Relaxed surfaces of Ta3C11Ti8 (I4/mmm)

Miller indices refer to the conventional cell with roughly a = 3.1 Å, c = 48.0 Å. A slab's termination, or an adsorbate's site, needn't be the most stable one. Unless it was free, the lattice is the bulk crystal's, which may come from another functional.

A (001) slab (11 C, 3 Ta and 8 Ti atoms), relaxed in r2SCAN:
22
Lattice="3.0951 0 0 0 3.0951 0 0 0 36.6438" pbc="T T F"
C 0 0 7.412
Ta 1.548 1.548 7.592
C 1.548 1.548 9.625
Ti 0 0 9.741
C 0 0 11.816
Ti 1.548 1.548 11.833
Ti 0 0 13.953
C 1.548 1.548 13.97
C 0 0 16.129
Ti 1.548 1.548 16.07
Ta 0 0 18.322
C 1.548 1.548 18.322
C 0 0 20.515
Ti 1.548 1.548 20.573
Ti 0 0 22.691
C 1.548 1.548 22.674
C 0 0 24.828
Ti 1.548 1.548 24.811
Ti 0 0 26.903
C 1.548 1.548 27.019
Ta 1.548 1.548 29.052
C 0 0 29.232

A (001) slab with H added as an adsorbate (44 C, 1 H, 12 Ta and 32 Ti atoms), relaxed in r2SCAN with the first 48 atoms held:
89
Lattice="6.1901 0 0 0 6.1901 0 0 0 36.6438" pbc="T T F"
C 0 0 6.162
C 3.095 0 6.162
C 0 3.095 6.162
C 3.095 3.095 6.162
Ta 1.548 1.548 6.342
Ta 4.643 1.548 6.342
Ta 1.548 4.643 6.342
Ta 4.643 4.643 6.342
C 1.548 1.548 8.375
C 4.643 1.548 8.375
C 1.548 4.643 8.375
C 4.643 4.643 8.375
Ti 0 0 8.491
Ti 3.095 0 8.491
Ti 0 3.095 8.491
Ti 3.095 3.095 8.491
C 0 0 10.566
C 3.095 0 10.566
Ti 1.548 1.548 10.583
Ti 4.643 1.548 10.583
C 0 3.095 10.566
C 3.095 3.095 10.566
Ti 1.548 4.643 10.583
Ti 4.643 4.643 10.583
Ti 0 0 12.703
Ti 3.095 0 12.703
C 1.548 1.548 12.72
C 4.643 1.548 12.72
Ti 0 3.095 12.703
Ti 3.095 3.095 12.703
C 1.548 4.643 12.72
C 4.643 4.643 12.72
Ti 1.548 1.548 14.82
Ti 4.643 1.548 14.82
Ti 1.548 4.643 14.82
Ti 4.643 4.643 14.82
C 0 0 14.879
C 3.095 0 14.879
C 0 3.095 14.879
C 3.095 3.095 14.879
Ta 0 0 17.072
Ta 3.095 0 17.072
C 1.548 1.548 17.072
C 4.643 1.548 17.072
Ta 0 3.095 17.072
Ta 3.095 3.095 17.072
C 1.548 4.643 17.072
C 4.643 4.643 17.072
C 0 0 19.265
C 3.095 0 19.265
Ti 1.548 1.548 19.319
Ti 4.643 1.548 19.322
C 0 3.095 19.265
C 3.095 3.095 19.265
Ti 1.548 4.643 19.322
Ti 4.643 4.643 19.321
C 1.548 1.548 21.421
C 4.643 1.548 21.425
Ti 3.096 3.096 21.441
Ti 6.189 3.096 21.441
C 1.548 4.643 21.425
C 4.643 4.643 21.423
Ti 3.096 6.189 21.441
Ti 6.189 6.189 21.441
C 0 0 23.58
C 3.095 0 23.58
Ti 1.548 1.548 23.557
Ti 4.643 1.548 23.564
C 0 3.095 23.58
C 3.095 3.095 23.58
Ti 1.548 4.643 23.564
Ti 4.643 4.643 23.574
Ti 0.021 0.021 25.667
Ti 3.074 0.021 25.667
C 1.548 1.548 25.736
Ti 0.021 3.074 25.667
Ti 3.074 3.074 25.667
C 4.643 1.548 25.777
C 1.548 4.643 25.777
C 4.643 4.643 25.757
Ta 4.643 1.548 27.819
Ta 1.548 4.643 27.819
Ta 4.643 4.643 27.777
Ta 1.548 1.548 27.988
C 3.104 3.104 27.977
C 6.181 3.104 27.977
C 3.104 6.181 27.977
C 6.181 6.181 27.977
H 1.548 1.548 29.81

A (001) slab with H added as an adsorbate (44 C, 1 H, 12 Ta and 32 Ti atoms), relaxed in r2SCAN with the first 48 atoms held:
89
Lattice="6.1901 0 0 0 6.1901 0 0 0 36.6438" pbc="T T F"
C 0 0 6.162
C 3.095 0 6.162
C 0 3.095 6.162
C 3.095 3.095 6.162
Ta 1.548 1.548 6.342
Ta 4.643 1.548 6.342
Ta 1.548 4.643 6.342
Ta 4.643 4.643 6.342
C 1.548 1.548 8.375
C 4.643 1.548 8.375
C 1.548 4.643 8.375
C 4.643 4.643 8.375
Ti 0 0 8.491
Ti 3.095 0 8.491
Ti 0 3.095 8.491
Ti 3.095 3.095 8.491
C 0 0 10.566
C 3.095 0 10.566
Ti 1.548 1.548 10.583
Ti 4.643 1.548 10.583
C 0 3.095 10.566
C 3.095 3.095 10.566
Ti 1.548 4.643 10.583
Ti 4.643 4.643 10.583
Ti 0 0 12.703
Ti 3.095 0 12.703
C 1.548 1.548 12.72
C 4.643 1.548 12.72
Ti 0 3.095 12.703
Ti 3.095 3.095 12.703
C 1.548 4.643 12.72
C 4.643 4.643 12.72
Ti 1.548 1.548 14.82
Ti 4.643 1.548 14.82
Ti 1.548 4.643 14.82
Ti 4.643 4.643 14.82
C 0 0 14.879
C 3.095 0 14.879
C 0 3.095 14.879
C 3.095 3.095 14.879
Ta 0 0 17.072
Ta 3.095 0 17.072
C 1.548 1.548 17.072
C 4.643 1.548 17.072
Ta 0 3.095 17.072
Ta 3.095 3.095 17.072
C 1.548 4.643 17.072
C 4.643 4.643 17.072
C 0 0 19.263
C 3.095 0 19.262
Ti 1.548 1.548 19.321
Ti 4.642 1.548 19.321
C 0 3.095 19.262
C 3.095 3.095 19.263
Ti 1.548 4.642 19.321
Ti 4.642 4.642 19.321
Ti 0 0 21.436
Ti 3.095 0 21.442
C 1.545 1.545 21.422
C 4.645 1.545 21.422
Ti 0 3.095 21.442
Ti 3.095 3.095 21.444
C 1.545 4.645 21.422
C 4.645 4.645 21.422
C 0 0 23.589
C 3.095 0 23.577
Ti 1.561 1.561 23.558
Ti 4.629 1.561 23.558
C 0 3.095 23.577
C 3.095 3.095 23.572
Ti 1.561 4.629 23.558
Ti 4.629 4.629 23.558
Ti 0 0 25.578
Ti 3.095 0 25.655
Ti 0 3.095 25.655
Ti 3.095 3.095 25.676
C 1.536 1.536 25.771
C 4.654 1.536 25.771
C 1.536 4.654 25.771
C 4.654 4.654 25.771
Ta 1.567 1.567 27.802
Ta 4.623 1.567 27.802
Ta 1.567 4.623 27.802
Ta 4.623 4.623 27.802
C 3.095 0 27.989
C 0 3.095 27.989
C 3.095 3.095 28.001
C 0 0 28.341
H 0 0 29.462
